Orthorhombic BaCo2O3 from first principles

BaCo2O3 was built from BaCu2O3 (Cmmm; itself a constructed crystal) by replacing Cu by Co.

How was it computed?
The geometry is from PBEsol (VASP, 520 eV cutoff) under symmetry constraints. Values from the machine-learned potential PET-OMat-S follow a separate relaxation.

Computing times, on virtual CPUs of a shared Intel Xeon server
Method | k-points | One run
PBEsol (VASP) | 10×10×10 | 3.5 min on 16 CPUs
PET-OMat-S | n/a | under 1 s on 1 CPU
One run is the wall time to compute the 6-atom cell from scratch, at fixed geometry with those k-points, plus any analysis of its bands, orbitals and charges, which differs between methods.

PBEsol often misses the gap of magnetic compounds like this one. The density of states is a broadened average over interpolated bands, and can be 20% or more from the value at the Fermi level itself. The spins were started parallel, and another order may lie lower.

Where are the atoms?
The crystal is orthorhombic (Cmmm). Its primitive cell in POSCAR format:
BaCo2O3
1.0
-4.7415 -3.6037 0
5.9551 0.0706 0
0 0 4.0479
O Co Ba
3 2 1
Direct
0.5 0.5 0.5
0.8231 0.1769 0.5
0.1769 0.8231 0.5
0.6591 0.3409 0.5
0.3409 0.6591 0.5
0 0 0

What does the calculation predict?
Formation energy (eV/atom): PBEsol gives −1.465
Spin moment per atom (μB): PBEsol gives 0.44
Volume per atom (Å³): PBEsol gives 14.25, PET-OMat-S gives 15.46
Bulk modulus (GPa): PET-OMat-S gives 84
Density of states at E_F (states/eV per atom): PBEsol gives 0.80

It has no band gap in PBEsol, and the states at the Fermi level are mainly Co d. PBEsol+DMFT in the program w2dynamics has no result, as its moments came out too far above those with which the cell was relaxed.

What is known of its stability?
At 0 K, PET-OMat-S finds it unstable, with imaginary vibration in a supercell of 48 atoms (down to 188i cm⁻¹).